Relaxed point defects in KAgLa2Te4 (P21/c)

Each is one defect in a periodic cell, named by the atoms that it adds and removes. Nearby atoms may have rearranged, and its site needn't be the most stable one. Unless it was free, the lattice is the bulk crystal's, which may come from another functional.

Ag in place of one Te atom (Ag9K8La16Te31, charge -2, atomic moments summing to 0.4 μB), relaxed in r2SCAN+rVV10:
64
Lattice="1.3622 9.2936 -7.942 1.3622 -9.2936 -7.942 -15.5337 0 -0.0122" pbc="T T T"
La -1.207 -1.143 -14.539
K -5.426 1.194 -13.94
La -9.636 -1.186 -13.309
Te 0.341 -3.445 -12.92
Te 0.413 1.102 -12.874
Ag -12.376 -3.45 -12.421
Te -3.404 -1.147 -12.181
Te -3.371 3.463 -12.201
Te -8.093 -3.481 -11.653
Te -8.063 1.164 -11.672
Ag 0.929 3.484 -11.442
Te -11.892 -1.024 -11.127
Te -11.865 3.353 -10.778
La -1.86 -3.474 -10.551
La -1.819 5.788 -10.591
La -1.772 1.148 -10.53
K -6.143 -5.829 -9.943
K -6.093 -1.176 -9.925
K -6.073 3.475 -9.947
La -10.353 5.812 -9.379
La -10.408 -3.4 -9.324
La -10.264 1.089 -9.302
Te -0.225 -5.737 -8.881
Te -0.241 -1.24 -8.918
Te -0.271 3.54 -8.887
Te -0.351 8.107 -8.932
Ag -12.841 -1.253 -8.453
Ag -13.081 8.148 -8.373
Te -4.068 -8.117 -8.246
Te -4.072 -3.503 -8.201
Te -4.051 1.143 -8.233
Te -4.064 5.802 -8.235
Te -8.857 -5.783 -7.705
Te -8.741 3.482 -7.705
Te -8.754 8.137 -7.715
Te -8.739 -1.201 -7.639
Ag 0.236 -8.128 -7.477
Ag 0.245 1.147 -7.494
Te -12.503 -8.066 -6.964
Ag -12.668 -3.525 -7.016
Te -12.521 1.234 -6.994
Te -12.558 5.756 -7.018
La -2.475 -5.815 -6.57
La -2.492 -1.174 -6.607
La -2.504 3.467 -6.588
K -6.783 -3.516 -5.96
K -6.773 1.144 -5.969
K -6.771 5.818 -5.986
La -11.189 -1.334 -5.466
La -10.972 3.459 -5.367
La -11.059 -5.749 -5.292
Te -0.92 -3.472 -4.98
Te -0.951 1.117 -4.934
Ag -13.517 -3.603 -4.46
Te -4.721 -1.161 -4.251
Te -4.757 3.494 -4.261
Te -9.506 1.09 -3.781
Te -9.42 -3.486 -3.69
Ag -0.466 3.489 -3.518
Te -13.316 -1.129 -2.983
Te -13.2 3.485 -3.007
La -3.169 1.195 -2.611
K -7.45 -1.161 -2.033
La -11.677 1.139 -1.406

Ag in place of one La atom (Ag9K8La15Te32, charge -2), loosely relaxed in r2SCAN+rVV10:
64
Lattice="1.3622 9.2936 -7.942 1.3622 -9.2936 -7.942 -15.5337 0 -0.0122" pbc="T T T"
Te -11.144 1.163 -14.875
La -1.192 -1.163 -14.541
K -5.409 1.194 -13.896
La -9.692 -1.254 -13.307
Te 0.338 -3.462 -12.921
Te 0.386 1.114 -12.903
Ag -12.341 -3.512 -12.425
Te -3.411 -1.181 -12.187
Te -3.392 3.484 -12.199
Te -8.085 1.128 -11.66
Te -8.079 -3.501 -11.592
Ag 1.027 3.47 -11.464
Te -11.896 -1.149 -10.926
Te -11.79 3.433 -10.895
La -1.862 -3.511 -10.584
La -1.821 1.165 -10.567
La -1.848 5.776 -10.558
K -6.113 -5.839 -9.939
K -6.118 -1.162 -9.928
K -6.159 3.48 -9.899
La -10.361 -3.487 -9.282
La -10.286 1.219 -9.274
Te -0.345 -1.202 -8.953
Te -0.273 -5.78 -8.923
Te -0.27 3.503 -8.93
Te -0.343 8.092 -8.946
Ag -13.059 -1.181 -8.378
Ag -13.034 8.082 -8.385
Te -4.062 -8.135 -8.245
Te -4.063 -3.495 -8.231
Te -4.063 1.15 -8.238
Te -4.067 5.786 -8.212
Te -8.786 -5.82 -7.673
Te -8.792 -1.194 -7.668
Te -8.711 3.355 -7.604
Te -8.714 8.188 -7.583
Ag 0.273 -8.149 -7.492
Ag 0.282 1.148 -7.494
Te -12.615 -3.554 -6.958
Te -12.515 5.739 -6.983
Te -12.505 1.159 -6.916
La -2.497 -5.832 -6.589
La -2.536 -1.159 -6.595
La -2.489 3.461 -6.594
K -6.76 -3.489 -6.02
K -6.834 5.758 -6.01
K -6.785 1.084 -5.93
La -10.95 3.529 -5.405
La -11.011 -5.801 -5.257
La -11.03 -1.23 -5.282
Te -1.022 -3.475 -4.978
Te -0.946 1.121 -4.948
Ag -13.717 -3.528 -4.362
Te -4.747 3.47 -4.272
Te -4.735 -1.186 -4.231
Te -9.335 -3.508 -3.772
Te -9.46 1.136 -3.688
Ag -0.374 3.501 -3.522
Te -13.318 -1.073 -3.045
Te -13.161 3.434 -2.959
La -3.17 1.167 -2.622
Ag -11.032 -2.278 -1.965
K -7.465 -1.189 -1.974
La -11.664 1.078 -1.336

Ag in place of one La atom (Ag9K8La15Te32, charge -1, atomic moments summing to 0.6 μB), loosely relaxed in r2SCAN+rVV10:
64
Lattice="1.3622 9.2936 -7.942 1.3622 -9.2936 -7.942 -15.5337 0 -0.0122" pbc="T T T"
Te -11.135 1.179 -14.863
La -1.182 -1.152 -14.529
K -5.398 1.185 -13.897
La -9.654 -1.252 -13.32
Te 0.346 -3.46 -12.911
Te 0.442 1.139 -12.867
Ag -12.336 -3.509 -12.482
Te -3.401 -1.17 -12.187
Te -3.388 3.483 -12.202
Te -8.077 1.125 -11.67
Te -8.073 -3.503 -11.608
Ag 1.028 3.493 -11.436
Te -11.905 -1.14 -10.954
Te -11.777 3.509 -10.792
La -1.871 -3.513 -10.579
La -1.829 1.171 -10.559
La -1.864 5.78 -10.553
K -6.095 -5.84 -9.95
K -6.092 -1.172 -9.935
K -6.118 3.48 -9.928
Ag -9.82 6.878 -9.833
La -10.36 -3.487 -9.317
La -10.229 1.123 -9.264
Te -0.279 -5.787 -8.916
Te -0.351 -1.202 -8.944
Te -0.261 3.502 -8.911
Te -0.339 8.09 -8.934
Ag -13.064 -1.199 -8.4
Ag -13.04 8.097 -8.39
Te -4.068 -8.141 -8.231
Te -4.077 -3.501 -8.217
Te -4.076 1.154 -8.236
Te -4.077 5.799 -8.195
Te -8.778 -5.814 -7.695
Te -8.792 3.456 -7.731
Te -8.766 -1.225 -7.647
Te -8.719 8.168 -7.61
Ag 0.273 -8.156 -7.488
Ag 0.281 1.141 -7.486
Te -12.503 5.747 -7.03
Te -12.587 -3.555 -6.94
Te -12.483 1.142 -6.938
La -2.498 -5.829 -6.585
La -2.549 -1.155 -6.588
La -2.494 3.457 -6.585
K -6.752 -3.499 -5.979
K -6.797 1.129 -5.967
K -6.817 5.771 -6.007
La -10.965 3.53 -5.403
La -10.943 -5.803 -5.292
La -11.013 -1.227 -5.268
Te -1.011 -3.465 -4.96
Te -0.949 1.115 -4.943
Ag -13.733 -3.525 -4.334
Te -4.757 3.468 -4.275
Te -4.758 -1.177 -4.225
Te -9.388 -3.527 -3.729
Te -9.453 1.146 -3.713
Ag -0.402 3.488 -3.516
Te -13.343 -1.069 -3.062
Te -13.166 3.434 -2.984
La -3.178 1.165 -2.617
K -7.476 -1.186 -1.976
La -11.647 1.077 -1.354

La in place of one Te atom (Ag8K8La17Te31, charge +1), relaxed in r2SCAN+rVV10:
64
Lattice="1.3622 9.2936 -7.942 1.3622 -9.2936 -7.942 -15.5337 0 -0.0122" pbc="T T T"
La -1.168 -1.198 -14.578
K -5.418 1.221 -13.93
La -9.665 -1.074 -13.287
Te 0.428 1.062 -12.911
Ag -12.394 -3.309 -12.342
Te -3.379 -1.149 -12.203
Te -3.333 3.407 -12.138
Te -8.078 -3.409 -11.728
Te -8.013 1.168 -11.602
Ag 1.022 3.39 -11.466
Te -11.87 -0.914 -11.025
Te -11.805 3.47 -10.759
Te -11.954 -5.581 -10.692
La -1.949 -3.521 -10.642
La -1.745 5.712 -10.587
La -1.726 1.086 -10.544
K -6.155 -5.811 -9.964
K -6.059 -1.183 -9.916
K -6.068 3.478 -9.862
La -10.188 -3.248 -9.386
La -10.214 1.202 -9.243
La -10.341 5.892 -9.242
Te -0.443 -5.946 -9.035
Te -0.134 -1.389 -8.901
Te -0.203 3.442 -8.928
Te -4.089 -8.176 -8.276
Ag -12.561 -1.415 -8.257
Te -3.991 1.081 -8.252
Te -3.99 5.764 -8.278
Ag -13.096 8.306 -8.348
Te -4.07 -3.548 -8.206
Te -8.895 -5.679 -7.668
Te -8.78 8.248 -7.676
Te -8.698 -1.129 -7.564
Te -8.792 3.553 -7.588
Ag 0.265 -8.241 -7.489
La -14.054 -3.943 -7.539
Ag 0.285 1.072 -7.496
Te -12.509 1.222 -6.969
Te -12.629 5.891 -6.961
Te -12.546 -7.84 -6.937
La -2.579 -5.922 -6.574
La -2.497 -1.229 -6.626
La -2.464 3.419 -6.62
K -6.743 5.872 -6.027
K -6.776 -3.551 -5.925
K -6.766 1.167 -5.949
La -11.114 -1.219 -5.362
La -11.092 3.549 -5.314
La -10.885 -5.775 -5.125
Te -0.782 -3.588 -5.117
Te -0.938 1.038 -4.962
Te -1.026 5.804 -4.969
Ag -13.204 -3.574 -4.651
Te -4.717 -1.309 -4.296
Te -4.761 3.452 -4.319
Te -9.558 1.202 -3.751
Te -9.415 -3.424 -3.617
Ag -0.449 3.417 -3.614
Te -13.302 -1.128 -2.967
La -3.278 1.047 -2.731
K -7.46 -1.136 -2.023
La -11.71 1.207 -1.39
Te -1.694 -1.223 -1.063

La in place of one Te atom (Ag8K8La17Te31, charge +3), relaxed in r2SCAN+rVV10:
64
Lattice="1.3622 9.2936 -7.942 1.3622 -9.2936 -7.942 -15.5337 0 -0.0122" pbc="T T T"
La -1.157 -1.254 -14.604
K -5.405 1.186 -13.889
La -9.833 -0.99 -13.213
Te 0.456 0.988 -12.953
Ag -12.462 -3.234 -12.315
Te -3.379 -1.167 -12.233
Te -3.321 3.346 -12.088
Te -8.15 -3.324 -11.739
Te -8.099 1.189 -11.553
Ag 0.985 3.312 -11.492
Te -11.776 3.769 -11.147
La -1.991 -3.526 -10.677
Te -11.982 -1.041 -10.67
La -1.668 5.624 -10.578
Te -12.038 -5.486 -10.549
La -1.664 0.999 -10.545
K -6.033 -5.712 -9.964
K -6.03 -1.172 -9.929
K -6.049 3.432 -9.799
La -10.091 -3.22 -9.326
La -10.421 1.344 -9.264
La -10.42 6.003 -9.261
Te -0.676 -6.059 -9.137
Te -0.054 -1.575 -8.877
Te -0.107 3.323 -8.923
Ag -13.127 8.398 -8.466
Te -4.107 -8.224 -8.273
Te -3.925 1.005 -8.261
Te -3.928 5.696 -8.304
Te -4.058 -3.561 -8.194
La -13.945 -4.646 -7.79
Te -8.78 -5.653 -7.684
Ag 0.25 -8.245 -7.555
Ag -12.847 -1.671 -7.58
Te -8.727 -0.968 -7.628
Te -8.929 3.629 -7.611
Te -8.913 8.301 -7.575
Ag 0.303 0.898 -7.496
Te -12.598 -7.663 -6.953
Te -12.71 6.015 -6.948
Te -12.508 1.176 -6.842
La -2.645 -5.986 -6.554
La -2.431 -1.308 -6.629
La -2.413 3.349 -6.641
K -6.756 5.866 -6.06
K -6.717 1.218 -6.011
K -6.742 -3.534 -5.948
Te -0.637 -3.744 -5.271
La -11.172 3.663 -5.328
La -10.757 -0.932 -5.154
La -10.678 -5.719 -5.137
Ag -13.232 -3.091 -5.119
Te -1.036 5.743 -4.961
Te -0.915 0.973 -4.944
Te -4.752 3.437 -4.385
Te -4.702 -1.454 -4.329
Te -9.457 1.466 -3.653
Te -9.379 -3.363 -3.557
Ag -0.48 3.347 -3.58
Te -13.219 -0.955 -3.049
La -3.394 0.936 -2.83
K -7.425 -1.157 -1.921
La -11.672 1.292 -1.346
Te -1.689 -1.23 -1.117

La in place of one Te atom (Ag8K8La17Te31, charge +5), relaxed in r2SCAN+rVV10:
64
Lattice="1.3622 9.2936 -7.942 1.3622 -9.2936 -7.942 -15.5337 0 -0.0122" pbc="T T T"
La -1.219 -1.346 -14.489
K -5.317 1.113 -13.913
La -9.539 -1.386 -13.163
Te 0.4 -3.507 -12.875
Te 0.586 1.098 -12.891
Ag -12.373 -3.6 -12.356
Te -3.368 -1.134 -12.18
Te -3.423 3.458 -12.11
Te -7.995 -3.571 -11.67
Te -8.086 1.094 -11.744
Ag 0.901 3.398 -11.26
Te -11.709 3.456 -11.186
Te -11.846 -1.202 -10.993
La -1.902 -3.478 -10.629
La -1.782 1.144 -10.51
La -1.832 5.74 -10.5
K -5.946 -5.83 -9.956
K -6.046 -1.149 -9.953
K -6.042 3.4 -9.857
La -10.214 -3.517 -9.368
La -10.269 1.079 -9.333
La -10.266 5.856 -9.262
Te -0.244 -5.772 -8.991
Te -0.259 -1.26 -8.993
Ag -13.298 7.425 -8.899
Te -0.178 3.505 -8.816
Ag -13.044 -1.206 -8.458
Te -4.078 -3.432 -8.252
Te -3.915 -8.179 -8.236
Te -3.979 1.114 -8.233
Te -4.029 5.719 -8.216
Ag -0.912 -8.095 -7.694
Te -8.647 -5.842 -7.708
Te -8.733 -1.196 -7.7
Te -8.787 3.448 -7.749
Te -8.804 8.175 -7.621
Ag 0.287 1.073 -7.51
Te -12.457 1.113 -6.986
Te -12.524 5.725 -6.961
Te -12.394 -3.572 -6.927
La -2.857 -5.732 -6.58
La -2.451 -1.151 -6.637
La -2.434 3.409 -6.567
La -14.443 -5.896 -6.194
K -6.697 -3.449 -5.97
K -6.667 1.127 -6.049
K -6.719 5.771 -6.016
La -10.949 3.432 -5.39
La -10.868 -1.116 -5.344
La -10.446 -5.571 -5.151
Te -0.844 -3.638 -5.033
Te -0.822 1.032 -4.947
Ag -13.614 -3.246 -4.349
Te -4.662 -1.274 -4.289
Te -4.721 3.475 -4.308
Te -9.277 1.166 -3.767
Ag -0.318 3.411 -3.606
Te -9.252 -3.328 -3.541
Te -13.145 -0.963 -3.001
La -3.205 1.102 -2.856
Te -13.109 3.374 -2.917
K -7.288 -1.118 -1.911
La -11.352 1.177 -1.517
Te -1.722 -1.175 -1.005

La in place of one Te atom (Ag8K8La17Te31, charge -1, atomic moments summing to 0.9 μB), loosely relaxed in r2SCAN+rVV10:
64
Lattice="1.3622 9.2936 -7.942 1.3622 -9.2936 -7.942 -15.5337 0 -0.0122" pbc="T T T"
Ag -12.628 -0.495 -14.979
La -1.189 -1.249 -14.657
K -5.408 1.107 -13.973
La -9.734 -1.154 -13.314
Te 0.361 1 -12.917
Ag -12.386 -3.469 -12.463
Te -3.396 -1.219 -12.26
Te -3.412 3.414 -12.22
Te -8.115 -3.474 -11.693
Te -8.021 1.082 -11.622
Ag 0.918 3.301 -11.34
Te -11.77 3.449 -11.16
Te -11.962 -1.126 -10.95
La -1.871 -3.566 -10.654
La -1.854 1.085 -10.594
La -1.806 5.714 -10.588
K -6.043 -5.808 -10.072
K -6.094 -1.236 -9.967
K -6.088 3.422 -9.942
La -10.318 -3.462 -9.369
La -10.293 1.117 -9.36
La -10.374 5.859 -9.337
Te -0.318 -5.871 -9.021
Te -0.331 -1.312 -9.005
Te -0.347 8.035 -9.008
Te -0.267 3.42 -8.891
Ag -13.09 -1.216 -8.366
Te -4.099 -8.216 -8.338
Te -4.073 -3.543 -8.282
Te -4.071 1.053 -8.252
Te -4.071 5.698 -8.281
Te -8.574 -5.723 -7.825
Te -8.787 -1.171 -7.684
Te -8.8 3.484 -7.747
Te -8.822 8.135 -7.686
Ag 0.271 1.008 -7.544
Te -12.62 5.812 -7.077
Te -12.541 -3.626 -6.97
Te -12.499 1.181 -7.002
Ag -11.982 -7.995 -6.938
La -2.62 -5.938 -6.666
La -2.515 -1.257 -6.637
La -2.508 3.368 -6.623
La -14.31 -6.38 -6.311
K -6.734 -3.477 -5.984
K -6.765 1.115 -6.026
K -6.797 5.782 -6.029
La -10.584 -5.773 -5.354
La -11.033 3.56 -5.407
La -11.029 -1.166 -5.322
Te -0.932 -3.688 -5.079
Te -1.025 5.766 -5.054
Te -0.922 1.011 -4.997
Ag -13.741 -3.283 -4.418
Te -4.719 -1.266 -4.292
Te -4.748 3.402 -4.328
Te -9.426 1.204 -3.807
Te -9.373 -3.386 -3.63
Ag -0.42 3.404 -3.634
Te -13.219 -1.048 -2.974
Te -13.208 3.482 -3.015
La -3.168 1.044 -2.684
K -7.45 -1.155 -2.008
La -11.57 1.204 -1.423

La in place of one Te atom (Ag8K8La17Te31, charge -3), loosely relaxed in r2SCAN+rVV10:
64
Lattice="1.3622 9.2936 -7.942 1.3622 -9.2936 -7.942 -15.5337 0 -0.0122" pbc="T T T"
La -1.276 -1.239 -14.653
K -5.387 1.19 -13.953
La -12.038 1.918 -13.477
La -9.521 -0.97 -13.276
Te 0.448 0.824 -12.977
Ag -12.337 -3.343 -12.406
Te -3.349 3.376 -12.277
Te -3.395 -1.227 -12.187
Te -8.119 -3.429 -11.598
Ag 0.88 3.356 -11.604
Te -7.827 1.107 -11.492
Te -11.892 -0.86 -11.146
Te -11.882 -5.746 -10.946
Te -11.909 3.579 -10.685
La -1.823 -3.579 -10.594
La -1.768 1.094 -10.591
La -1.882 5.705 -10.637
K -6.133 -5.831 -9.953
K -6.044 3.488 -9.938
K -6.026 -1.271 -9.844
La -10.411 -3.381 -9.288
La -10.223 1.148 -9.318
La -10.262 5.899 -9.279
Te -0.231 -1.291 -8.98
Te -0.245 3.47 -8.959
Te -0.374 7.931 -9.021
Te -0.191 -5.887 -8.925
Ag -12.882 -1.224 -8.392
Te -4.053 -8.12 -8.286
Te -4.03 1.12 -8.266
Te -4.109 5.704 -8.26
Te -4.008 -3.626 -8.22
Ag -12.934 8.805 -7.813
Ag 0.249 -8.348 -7.731
Te -8.82 -5.744 -7.707
Te -8.686 8.226 -7.699
Te -8.767 -1.175 -7.605
Te -8.738 3.509 -7.65
Ag 0.262 1.097 -7.536
Te -12.496 1.244 -6.976
Te -12.492 5.931 -6.987
Te -12.638 -3.745 -6.932
La -2.528 -1.238 -6.669
La -2.365 -5.919 -6.573
La -2.454 3.41 -6.609
K -6.767 -3.556 -5.989
K -6.783 5.819 -5.959
K -6.796 1.143 -5.946
La -11.113 -1.203 -5.326
La -11.005 3.581 -5.339
La -10.899 -5.906 -5.108
Te -0.98 -3.423 -4.955
Te -0.912 1.002 -4.976
Te -0.993 5.834 -4.995
Ag -13.707 -3.427 -4.368
Te -4.768 -1.226 -4.328
Te -4.749 3.434 -4.308
Te -9.366 -3.412 -3.66
Te -9.586 1.177 -3.672
Ag -0.517 3.413 -3.61
Te -13.267 -1.094 -2.904
La -3.169 1.072 -2.68
K -7.42 -1.107 -2.025
La -11.817 1.233 -1.208

La in place of one Te atom (Ag8K8La17Te31, charge +2, atomic moments summing to 0.5 μB), loosely relaxed in r2SCAN+rVV10:
64
Lattice="1.3622 9.2936 -7.942 1.3622 -9.2936 -7.942 -15.5337 0 -0.0122" pbc="T T T"
La -1.167 -1.25 -14.606
K -5.421 1.213 -13.898
La -9.78 -0.982 -13.236
Te 0.449 0.982 -12.946
Ag -12.455 -3.224 -12.324
Te -3.381 -1.179 -12.23
Te -3.316 3.339 -12.105
Te -8.16 -3.328 -11.717
Te -8.083 1.216 -11.574
Ag 0.997 3.303 -11.484
Te -11.793 3.677 -10.964
Te -11.943 -0.938 -10.839
La -1.963 -3.536 -10.66
Te -12.027 -5.495 -10.608
La -1.67 5.622 -10.594
La -1.668 0.994 -10.542
K -6.082 -5.708 -9.955
K -6.045 -1.169 -9.934
K -6.052 3.433 -9.814
La -10.191 -3.161 -9.329
La -10.371 1.312 -9.257
La -10.398 5.986 -9.249
Te -0.633 -6.052 -9.122
Te -0.055 -1.548 -8.894
Te -0.132 3.329 -8.921
Ag -13.125 8.398 -8.443
Te -4.112 -8.218 -8.272
Te -3.936 1.001 -8.26
Te -3.941 5.696 -8.309
Te -4.056 -3.566 -8.199
La -13.861 -4.561 -7.79
Te -8.858 -5.61 -7.676
Ag -12.821 -1.652 -7.626
Te -8.703 -1.003 -7.606
Te -8.889 3.621 -7.594
Te -8.864 8.313 -7.614
Ag 0.248 -8.26 -7.544
Ag 0.31 0.911 -7.499
Te -12.597 -7.684 -6.956
Te -12.686 6.005 -6.952
Te -12.503 1.18 -6.856
La -2.603 -5.976 -6.561
La -2.421 -1.317 -6.633
La -2.428 3.349 -6.641
K -6.724 1.209 -5.997
K -6.762 5.874 -6.044
K -6.749 -3.552 -5.941
La -11.154 3.655 -5.326
Te -0.661 -3.729 -5.222
La -10.804 -0.989 -5.182
La -10.789 -5.683 -5.115
Ag -13.22 -3.181 -5.051
Te -0.924 0.973 -4.953
Te -1.036 5.743 -4.978
Te -4.759 3.438 -4.371
Te -4.697 -1.434 -4.333
Te -9.472 1.426 -3.664
Te -9.373 -3.375 -3.551
Ag -0.491 3.348 -3.596
Te -13.231 -0.985 -3.033
La -3.373 0.954 -2.806
K -7.423 -1.144 -1.955
La -11.687 1.295 -1.353
Te -1.694 -1.246 -1.109

La in place of one Te atom (Ag8K8La17Te31, charge +4, atomic moments summing to 0.3 μB), loosely relaxed in r2SCAN+rVV10:
64
Lattice="1.3622 9.2936 -7.942 1.3622 -9.2936 -7.942 -15.5337 0 -0.0122" pbc="T T T"
La -1.226 -1.348 -14.495
K -5.321 1.135 -13.909
La -9.551 -1.329 -13.183
Te 0.571 1.06 -12.879
Ag -12.373 -3.574 -12.359
Te -3.37 -1.153 -12.169
Te -3.396 3.454 -12.14
Te -8.016 -3.544 -11.661
Te -8.058 1.091 -11.711
Ag 0.885 3.385 -11.291
Te -11.753 3.51 -11.071
Te -11.846 -1.174 -10.995
La -1.88 -3.497 -10.614
La -1.786 1.14 -10.511
La -1.819 5.729 -10.531
K -5.964 -5.824 -9.947
K -6.049 -1.162 -9.942
K -6.053 3.415 -9.898
La -10.237 -3.494 -9.349
La -10.259 1.105 -9.333
La -10.241 5.868 -9.276
Te -0.224 -5.788 -8.976
Te -0.264 -1.259 -8.993
Te -0.36 8.093 -8.956
Ag -13.286 7.425 -8.9
Te -0.197 3.496 -8.83
Ag -13.034 -1.164 -8.458
Te -3.913 -8.18 -8.233
Te -4.064 -3.454 -8.239
Te -3.989 1.103 -8.233
Te -4.032 5.714 -8.23
Ag -0.858 -8.13 -7.688
Te -8.65 -5.818 -7.719
Te -8.727 -1.178 -7.701
Te -8.761 3.459 -7.74
Te -8.775 8.188 -7.617
Ag 0.293 1.073 -7.51
Te -12.438 -3.51 -6.955
Te -12.453 1.158 -6.993
Te -12.509 5.739 -6.953
La -2.746 -5.738 -6.569
La -2.44 -1.173 -6.626
La -2.446 3.399 -6.573
La -14.313 -6.024 -6.191
K -6.72 -3.467 -5.965
K -6.681 1.129 -6.041
K -6.727 5.771 -6.005
La -10.932 3.444 -5.383
La -10.878 -1.121 -5.349
La -10.531 -5.659 -5.206
Te -0.834 -3.624 -5.017
Te -0.832 1.035 -4.951
Te -0.968 5.775 -4.947
Ag -13.604 -3.261 -4.369
Te -4.671 -1.269 -4.292
Te -4.725 3.468 -4.297
Te -9.303 1.176 -3.746
Te -9.317 -3.353 -3.595
Ag -0.324 3.408 -3.592
Te -13.148 -0.962 -3.01
Te -13.107 3.398 -2.935
La -3.198 1.102 -2.839
K -7.318 -1.144 -1.938
La -11.403 1.191 -1.472

La in place of one Te atom (Ag8K8La17Te31, charge -2, atomic moments summing to 0.4 μB), loosely relaxed in r2SCAN+rVV10:
64
Lattice="1.3622 9.2936 -7.942 1.3622 -9.2936 -7.942 -15.5337 0 -0.0122" pbc="T T T"
La -1.208 -1.242 -14.651
Ag -12.765 -0.499 -14.626
K -5.402 1.146 -13.971
La -9.72 -1.143 -13.395
Te 0.364 0.971 -12.911
Ag -12.364 -3.414 -12.513
Te -3.398 -1.213 -12.239
Te -3.385 3.418 -12.187
Te -8.106 -3.471 -11.731
Te -8.014 1.083 -11.663
Ag 0.862 3.299 -11.344
Te -11.777 3.473 -11.106
Te -11.933 -1.082 -11.008
La -1.874 -3.583 -10.618
La -1.82 1.082 -10.569
La -1.77 5.734 -10.546
K -6.046 -5.823 -10.058
K -6.069 -1.242 -9.981
K -6.073 3.427 -9.958
La -10.325 -3.458 -9.425
La -10.273 1.128 -9.382
La -10.335 5.866 -9.368
Te -0.338 -5.912 -9.007
Te -0.305 -1.335 -8.978
Te -0.239 3.437 -8.853
Te -0.31 8.07 -8.941
Ag -13.037 -1.221 -8.42
Te -4.131 -8.206 -8.313
Te -4.085 -3.557 -8.27
Te -4.059 1.061 -8.251
Te -4.063 5.687 -8.264
Te -8.622 -5.722 -7.846
Te -8.779 3.481 -7.756
Te -8.768 -1.184 -7.728
Te -8.775 8.144 -7.727
Ag 0.238 1.009 -7.518
Te -12.576 5.801 -7.117
Ag -12.119 -8.037 -6.989
Te -12.505 -3.622 -7.005
Te -12.491 1.183 -7.043
La -2.582 -5.945 -6.654
La -2.525 -1.266 -6.64
La -2.489 3.364 -6.594
La -14.396 -6.253 -6.25
K -6.717 -3.517 -6.001
K -6.755 1.102 -6.033
K -6.778 5.787 -6.036
La -10.674 -5.817 -5.388
La -11.002 -1.161 -5.356
La -11.037 3.553 -5.435
Te -0.911 -3.653 -5.043
Te -0.921 0.974 -4.97
Te -1.013 5.789 -5.02
Ag -13.689 -3.299 -4.444
Te -4.72 -1.284 -4.283
Te -4.761 3.397 -4.328
Te -9.42 1.196 -3.813
Te -9.359 -3.421 -3.699
Ag -0.531 3.385 -3.611
Te -13.24 3.484 -3.057
Te -13.199 -1.043 -3.008
La -3.185 1.033 -2.652
K -7.427 -1.181 -2.026
La -11.586 1.216 -1.431

La in place of one K atom (Ag8K7La17Te32, charge +2), relaxed in r2SCAN+rVV10:
64
Lattice="1.3622 9.2936 -7.942 1.3622 -9.2936 -7.942 -15.5337 0 -0.0122" pbc="T T T"
La -1.159 -1.16 -14.543
La -5.379 1.165 -13.912
La -9.654 -1.186 -13.273
Te 0.34 -3.428 -12.893
Te 0.422 1.117 -12.901
Ag -12.398 -3.482 -12.382
Te -3.533 -1.046 -12.277
Te -3.516 3.379 -12.303
Te -7.884 1.17 -11.763
Te -8.083 -3.476 -11.63
Ag 0.958 3.476 -11.479
Te -11.805 -5.818 -10.894
Te -11.843 -1.127 -10.944
Te -11.777 3.461 -10.909
La -1.889 -3.497 -10.565
La -1.793 1.181 -10.552
La -1.876 5.784 -10.573
K -6.054 -5.774 -10.006
K -6.075 -1.191 -9.865
K -6.065 3.526 -9.875
La -10.3 -3.46 -9.301
La -10.241 1.149 -9.308
La -10.313 5.832 -9.301
Te -0.33 -1.19 -8.978
Te -0.282 -5.77 -8.929
Te -0.253 3.518 -8.942
Ag -13.078 -1.168 -8.415
Ag -13.088 8.165 -8.395
Te -4.058 -3.487 -8.198
Te -4.04 1.169 -8.246
Te -4.053 5.816 -8.211
Te -4.235 -8.13 -8.141
Te -8.765 -1.158 -7.652
Te -8.763 3.493 -7.692
Te -8.598 -5.925 -7.6
Te -8.616 8.248 -7.575
Ag 0.267 -8.139 -7.501
Ag 0.269 1.154 -7.492
Te -12.559 -3.539 -6.994
Te -12.47 1.195 -7.001
Te -12.556 5.797 -6.987
Te -12.475 -8.089 -6.937
La -2.469 -5.813 -6.598
La -2.52 -1.134 -6.598
La -2.468 3.474 -6.594
K -6.756 -3.412 -5.955
K -6.742 1.165 -5.966
K -6.756 5.742 -5.967
La -10.967 -5.765 -5.333
La -11.026 -1.17 -5.332
La -10.976 3.503 -5.333
Te -1.021 -3.468 -4.968
Te -0.923 1.132 -4.926
Ag -13.762 -3.5 -4.441
Te -4.728 3.489 -4.276
Te -4.731 -1.161 -4.238
Te -9.449 -3.483 -3.684
Te -9.453 1.168 -3.72
Ag -0.419 3.505 -3.518
Te -13.252 -1.131 -2.995
La -3.187 1.179 -2.644
K -7.429 -1.188 -2.057
La -11.663 1.145 -1.393
Te -1.713 -1.189 -1.026
